Relaxed surfaces of Sc8As4Se3 (C2/m)

Miller indices refer to the conventional cell with roughly a = 10.9 Å, b = 10.9 Å, c = 7.7 Å, beta = 134.9°. A slab's termination, or an adsorbate's site, needn't be the most stable one. Unless it was free, the lattice is the bulk crystal's, which may come from another functional.

A (001) slab (8 As, 16 Sc and 6 Se atoms), relaxed in RPBE with the first 15 atoms held:
30
Lattice="7.764 0 0 -0.0111 7.764 0 0 0 23.25" pbc="T T F"
As 7.753 3.887 6.011
As 3.876 7.758 6.011
As 7.748 7.759 6.129
Sc 1.892 1.895 6.37
Sc 5.875 1.885 6.355
Sc 1.877 5.877 6.355
Sc 5.86 5.868 6.358
Sc 0.031 0.031 8.917
Sc 3.843 0.044 8.983
As 1.941 1.944 8.983
Se 5.823 1.944 8.983
Sc 0.038 3.843 8.983
Sc 3.851 3.856 9.049
Se 1.935 5.825 8.983
Se 5.817 5.825 8.983
As 3.885 0.009 11.662
Sc 1.961 1.964 11.734
As 0.003 3.885 11.662
As 3.884 3.889 11.683
Sc 5.795 1.981 11.764
Sc 1.972 5.797 11.764
Sc 5.811 5.819 11.785
Sc 7.721 7.732 13.978
Sc 7.731 3.945 14.233
Sc 3.934 7.737 14.233
Sc 3.935 3.941 14.271
Se 1.934 1.937 14.641
Se 5.853 1.944 14.648
Se 1.935 5.856 14.648
As 5.85 5.859 14.644

A (001) slab with N added as an adsorbate (8 As, 1 N, 16 Sc and 6 Se atoms), relaxed in RPBE with the first 15 atoms held:
31
Lattice="7.764 0 0 -0.0111 7.764 0 0 0 23.25" pbc="T T F"
Se 1.93 1.933 6.095
Se 5.853 1.94 6.092
Se 1.932 5.856 6.092
As 5.849 5.857 6.093
Sc 3.932 3.938 6.44
Sc 7.731 3.943 6.461
Sc 3.932 7.736 6.461
Sc 7.72 7.731 6.758
As 3.887 0.005 9.016
Sc 1.955 1.958 9.049
Sc 5.795 1.976 9.016
As -0.001 3.887 9.016
As 3.881 3.887 9.016
Sc 1.968 5.798 9.016
Sc 5.808 5.816 8.984
As 1.942 1.949 11.748
Se 1.9 5.851 11.708
Se 5.842 5.85 11.699
Sc 0.03 0.043 11.846
Sc 3.845 0.059 11.761
Se 5.809 1.949 11.753
Sc 0.021 3.833 11.77
Sc 3.837 3.92 12.013
N 3.862 4.383 14.037
Sc 2.202 5.609 14.338
Sc 5.526 5.601 14.33
Sc 1.811 1.815 14.366
Sc 5.977 1.773 14.388
As -0.005 7.606 14.56
As 3.885 0.042 14.724
As 7.743 3.833 14.721

A (001) slab with N added as an adsorbate (8 As, 1 N, 16 Sc and 6 Se atoms), relaxed in RPBE with the first 15 atoms held:
31
Lattice="7.764 0 0 -0.0111 7.764 0 0 0 23.25" pbc="T T F"
Se 1.93 1.933 6.095
Se 5.853 1.94 6.092
Se 1.932 5.856 6.092
As 5.849 5.857 6.093
Sc 3.932 3.938 6.44
Sc 7.731 3.943 6.461
Sc 3.932 7.736 6.461
Sc 7.72 7.731 6.758
As 3.887 0.005 9.016
Sc 1.955 1.958 9.049
Sc 5.795 1.976 9.016
As -0.001 3.887 9.016
As 3.881 3.887 9.016
Sc 1.968 5.798 9.016
Sc 5.808 5.816 8.984
Se 5.831 1.946 11.733
Se 1.938 5.834 11.733
Se 5.864 5.872 11.668
Sc 3.845 0.056 11.774
As 1.938 1.941 11.766
Sc 0.05 3.846 11.774
Sc 0.032 0.033 11.945
Sc 3.888 3.893 11.893
N 4.134 4.14 14.08
Sc 5.475 2.387 14.326
Sc 2.379 5.478 14.326
Sc 5.69 5.698 14.297
Sc 1.696 1.699 14.409
As 7.638 7.649 14.592
As 3.878 0.033 14.692
As 0.028 3.878 14.692

A (001) slab (8 As, 16 Sc and 6 Se atoms), relaxed in RPBE with the first 15 atoms held:
30
Lattice="7.764 0 0 -0.0111 7.764 0 0 0 23.25" pbc="T T F"
Se 1.93 1.933 6.095
Se 5.853 1.94 6.092
Se 1.932 5.856 6.092
As 5.849 5.857 6.093
Sc 3.932 3.938 6.44
Sc 7.731 3.943 6.461
Sc 3.932 7.736 6.461
Sc 7.72 7.731 6.758
As 3.887 0.005 9.016
Sc 1.955 1.958 9.049
Sc 5.795 1.976 9.016
As -0.001 3.887 9.016
As 3.881 3.887 9.016
Sc 1.968 5.798 9.016
Sc 5.808 5.816 8.984
As 1.941 1.944 11.721
Se 5.826 1.936 11.713
Sc 3.852 3.858 11.739
Se 1.926 5.83 11.714
Se 5.828 5.837 11.702
Sc 0.039 0.041 11.775
Sc 3.843 0.036 11.791
Sc 0.03 3.844 11.791
Sc 1.89 1.895 14.338
Sc 5.876 1.885 14.347
Sc 1.875 5.881 14.347
Sc 5.862 5.872 14.337
As 7.747 7.76 14.57
As 7.751 3.889 14.717
As 3.876 7.758 14.716

A (010) slab (8 As, 16 Sc and 6 Se atoms), relaxed in RPBE with the first 15 atoms held:
30
Lattice="7.7642 0 0 -0.0216 7.7742 0 0 0 23.1993" pbc="T T F"
As -0.011 3.887 5.95
Se 3.882 0 5.968
As 0 0 6.069
Sc 1.858 1.928 6.348
Sc 5.921 1.913 6.329
Sc 5.885 5.847 6.348
Sc 1.822 5.861 6.329
Sc 0 0 8.905
As 1.936 1.944 8.947
Se 5.818 1.944 8.947
Sc -0.011 3.887 8.888
Se 1.925 5.831 8.947
As 5.807 5.831 8.947
Sc 3.882 0 9.005
Sc 3.871 3.887 8.989
Se -0.011 3.887 11.621
As 3.871 3.887 11.642
As 3.882 0 11.657
Sc 1.957 1.928 11.707
Sc 5.755 1.964 11.708
Sc 1.988 5.81 11.708
Sc 5.786 5.846 11.707
Sc 0 0 14.002
Sc 3.882 0 14.233
Sc -0.011 3.887 14.226
Sc 3.871 3.887 14.246
As 1.907 1.931 14.562
Se 5.836 1.937 14.572
Se 1.907 5.837 14.572
As 5.836 5.844 14.562

A (010) slab with N added as an adsorbate (8 As, 1 N, 16 Sc and 6 Se atoms), relaxed in RPBE with the first 15 atoms held:
31
Lattice="7.7642 0 0 -0.0216 7.7742 0 0 0 23.1993" pbc="T T F"
As 1.907 1.928 6.121
Se 5.836 1.934 6.114
Se 1.907 5.84 6.114
As 5.836 5.847 6.121
Sc 3.882 0 6.434
Sc -0.011 3.887 6.417
Sc 3.871 3.887 6.408
Sc 0 0 6.679
As 3.882 0 9.005
Sc 1.971 1.933 9.005
Sc 5.743 1.962 9.005
Se -0.011 3.887 9.005
As 3.871 3.887 9.005
Sc 1.999 5.812 9.005
Sc 5.772 5.841 9.005
Sc 3.885 0.009 11.726
As 1.902 1.923 11.688
Se 5.798 1.955 11.732
As 5.795 5.835 11.721
Se 1.891 5.861 11.691
Sc 7.749 0.011 11.831
Sc 7.711 3.889 11.803
Sc 3.79 3.894 12.014
N 3.34 3.917 14.064
Sc 6.028 1.801 14.346
Sc 2.088 2.253 14.287
Sc 2.073 5.53 14.308
Sc 5.952 5.926 14.317
As 0.121 7.754 14.598
Se 3.934 0.01 14.728
As 7.687 3.886 14.747

A (010) slab (8 As, 16 Sc and 6 Se atoms), relaxed in RPBE with the first 15 atoms held:
30
Lattice="7.7642 0 0 -0.0216 7.7742 0 0 0 23.1993" pbc="T T F"
As 1.907 1.928 6.121
Se 5.836 1.934 6.114
Se 1.907 5.84 6.114
As 5.836 5.847 6.121
Sc 3.882 0 6.434
Sc -0.011 3.887 6.417
Sc 3.871 3.887 6.408
Sc 0 0 6.679
As 3.882 0 9.005
Sc 1.971 1.933 9.005
Sc 5.743 1.962 9.005
Se -0.011 3.887 9.005
As 3.871 3.887 9.005
Sc 1.999 5.812 9.005
Sc 5.772 5.841 9.005
Sc 3.878 0.001 11.744
As 1.925 1.935 11.692
Se 5.818 1.94 11.696
Se 1.912 5.839 11.695
As 5.809 5.832 11.697
Sc 7.756 0 11.784
Sc -0.01 3.887 11.847
Sc 3.862 3.887 11.758
Sc 1.846 1.924 14.299
Sc 5.912 1.91 14.324
Sc 1.812 5.862 14.322
Sc 5.875 5.85 14.307
As 7.751 0 14.606
Se 3.869 0 14.707
As 7.743 3.887 14.734
